Relaxed structures: Pnma PtSi(011) on Cmce Ba2PdF6(111)

2 cells of PtSi(011) on 1 of Ba2PdF6(111), with [1-11] along [01-1]; the film is strained by +1.7% and −3.6% in the plane and +1.2% along its normal. The learned potential PET-MAD placed the film on the substrate, for up to three pairs of terminations. DFT then relaxed up to 6 Å on each side of the interface, with the rest of the substrate held and the rest of the film rigid, and the same atoms of each slab alone.

The interface (20 Ba, 60 F, 10 Pd, 32 Pt and 32 Si atoms), relaxed in r2SCAN+rVV10:
154
Lattice="8.6838 0 0 2.1714 8.7971 0 0 0 48" pbc="T T F"
F 8.624 0.27 6.638
Ba 7.516 2.337 7.343
F 8.716 4.767 7.743
Ba 10.233 7.182 8.266
F 6.55 0.36 8.505
F 3.13 2.818 9.214
F 5.939 3.014 9.273
F 8.845 2.374 9.47
Pd 4.417 4.262 9.575
Pd 8.857 4.378 9.731
F 2.948 5.585 9.815
F 5.704 5.684 9.917
F 8.8 6.302 10.258
F 2.207 8.418 10.491
F 6.432 8.581 10.821
Ba 6.432 1.028 11.033
Ba 2.158 1.204 11.027
F 9.131 4.023 11.601
F 4.344 2.245 12.11
Ba 2.17 6.361 12.333
Ba 6.5 6.437 12.266
F 4.299 7.887 12.694
F 4.349 4.925 12.82
F 8.701 7.828 12.772
F 1.394 1.853 13.476
F 7.295 1.855 13.47
Pd 4.345 3.215 13.82
Pd 8.686 3.215 13.82
F 1.394 4.574 14.169
F 7.295 4.575 14.163
F 4.348 1.511 14.822
F 2.197 7.351 14.849
F 6.492 7.339 14.894
Ba 2.173 0.03 15.249
Ba 6.515 0.03 15.249
F 4.348 4.231 15.514
F 8.682 1.126 16.332
Ba 2.173 5.327 16.598
Ba 6.515 5.327 16.598
F 8.683 3.846 17.025
F 4.321 6.804 16.998
F 8.709 6.815 16.953
F 2.952 0.784 17.678
F 5.735 0.782 17.684
Pd 4.344 2.143 18.027
Pd 8.685 2.143 18.027
F 2.952 3.504 18.37
F 5.735 3.502 18.377
F 8.689 0.44 19.029
F 2.149 6.268 19.102
F 6.538 6.279 19.056
Ba 4.344 7.756 19.456
Ba 8.686 7.756 19.456
F 8.689 3.16 19.722
F 4.34 0.055 20.54
Ba 2.172 4.256 20.805
Ba 6.514 4.256 20.805
F 4.34 2.775 21.233
F 4.367 5.744 21.16
F 8.662 5.732 21.206
F 3.564 8.508 21.892
F 9.465 8.509 21.885
Pd 4.343 1.071 22.235
Pd 8.685 1.071 22.235
F 1.392 2.431 22.584
F 7.293 2.432 22.578
F 6.539 8.154 23.228
F 2.188 5.207 23.255
F 6.565 5.122 23.352
Ba 8.689 6.648 23.66
Ba 4.406 6.649 23.775
F 4.265 2.076 23.926
F 2.233 8.101 24.112
Ba 6.469 3.023 25.049
Ba 2.171 3.335 25.007
F 4.407 4.538 25.301
F 8.514 4.411 25.798
F 8.859 1.491 25.973
F 1.733 6.211 25.993
F 7.26 7.042 25.951
Pd 10.592 8.232 26.037
F 4.659 8.069 26.238
Pd 4.305 0.032 26.34
F 6.091 0.81 26.349
F 3.468 1.801 26.754
Ba 8.671 6.025 27.876
F 10.24 8.169 28.018
Ba 1.484 0.871 28.166
F 7.569 2.76 28.641
F 1.982 3.803 28.625
Si 4.28 6.888 30.105
Si 7.423 8.433 30.066
Si 7.53 2.508 30.264
Si 2.008 4.039 30.283
Pt 3.158 0.186 31.144
Pt 7.456 0.164 31.084
Pt 4.195 4.578 31.078
Pt 5.417 1.99 31.239
Pt 8.558 4.575 31.192
Pt 0.999 2.024 31.305
Pt 2.122 6.363 31.26
Pt 6.406 6.392 31.269
Si 3.24 2.486 32.089
Si 6.357 4.094 32.1
Si 8.609 6.937 32.072
Si 3.127 8.452 32.081
Si 6.588 0.767 33.204
Si 3.342 5.206 33.214
Si 5.656 7.905 33.223
Si 8.875 3.534 33.312
Pt 4.442 1.25 34.11
Pt 8.801 1.238 34.099
Pt 5.55 5.639 34.118
Pt 9.875 5.64 34.104
Pt 2.382 3.081 34.387
Pt 6.702 3.073 34.384
Pt 3.462 7.499 34.404
Pt 7.807 7.478 34.403
Si 2.299 0.795 35.27
Si 4.56 3.611 35.286
Si 7.717 5.189 35.275
Si 9.993 8.009 35.283
Si 4.846 0.335 36.329
Si 8.037 1.891 36.326
Si 1.59 4.734 36.329
Si 4.781 6.29 36.326
Pt 1.526 2.439 37.223
Pt 5.863 2.417 37.209
Pt 2.607 6.816 37.209
Pt 6.954 6.838 37.223
Pt 3.783 4.283 37.506
Pt 8.145 4.277 37.498
Pt 4.889 8.675 37.498
Pt 9.21 8.682 37.506
Si 0.56 0.363 38.398
Si 3.694 1.992 38.388
Si 5.987 4.761 38.398
Si 9.121 6.391 38.388
Si 6.24 1.463 39.507
Si 9.397 3.05 39.515
Si 2.984 5.862 39.507
Si 6.141 7.449 39.515
Pt 2.926 3.534 40.308
Pt 7.202 3.57 40.291
Pt 8.354 7.933 40.308
Pt 3.945 7.969 40.291
Pt 4.058 0.976 40.504
Pt 8.407 0.993 40.531
Pt 5.151 5.391 40.531
Pt 9.486 5.375 40.504
Si 1.893 1.558 41.382
Si 5.107 3.034 41.36
Si 7.32 5.956 41.382
Si 1.851 7.433 41.36

The strained slab of Pnma PtSi(011) alone (32 Pt and 32 Si atoms), relaxed in r2SCAN+rVV10:
64
Lattice="8.6838 0 0 2.1714 8.7971 0 0 0 25.6" pbc="T T F"
Si 2.019 4.01 7.147
Si 7.446 8.409 7.147
Si 7.495 2.485 7.155
Si 4.238 6.883 7.155
Pt 3.128 0.158 8.137
Pt 7.449 0.16 8.111
Pt 4.193 4.558 8.111
Pt 8.556 4.557 8.137
Pt 5.365 1.938 8.306
Pt 0.953 1.984 8.302
Pt 2.109 6.337 8.306
Pt 6.38 6.383 8.301
Si 3.174 2.49 9.047
Si 6.361 4.047 9.049
Si 8.602 6.889 9.047
Si 3.105 8.446 9.049
Si 6.585 0.788 10.205
Si 8.899 3.513 10.216
Si 3.329 5.187 10.205
Si 5.643 7.911 10.216
Pt 4.441 1.23 11.124
Pt 8.787 1.248 11.127
Pt 5.531 5.646 11.127
Pt 9.868 5.629 11.124
Pt 2.371 3.063 11.372
Pt 6.698 3.098 11.365
Pt 3.442 7.497 11.365
Pt 7.799 7.462 11.372
Si 2.289 0.778 12.256
Si 4.548 3.61 12.267
Si 7.717 5.176 12.256
Si 9.976 8.008 12.267
Si 4.833 0.327 13.318
Si 8.024 1.883 13.314
Si 1.577 4.725 13.318
Si 4.768 6.281 13.314
Pt 1.513 2.431 14.211
Pt 5.85 2.409 14.198
Pt 2.594 6.808 14.198
Pt 6.941 6.829 14.211
Pt 3.769 4.275 14.494
Pt 8.132 4.268 14.487
Pt 4.876 8.666 14.487
Pt 9.197 8.673 14.494
Si 0.547 0.354 15.387
Si 3.681 1.983 15.377
Si 5.974 4.753 15.387
Si 9.108 6.382 15.377
Si 6.227 1.455 16.496
Si 9.384 3.042 16.503
Si 2.971 5.853 16.496
Si 6.128 7.44 16.503
Pt 2.913 3.525 17.297
Pt 7.188 3.562 17.28
Pt 8.341 7.924 17.297
Pt 3.932 7.96 17.28
Pt 4.045 0.968 17.493
Pt 8.394 0.984 17.52
Pt 5.138 5.383 17.52
Pt 9.473 5.366 17.493
Si 5.094 3.026 18.349
Si 1.838 7.424 18.349
Si 1.88 1.549 18.37
Si 7.307 5.948 18.37
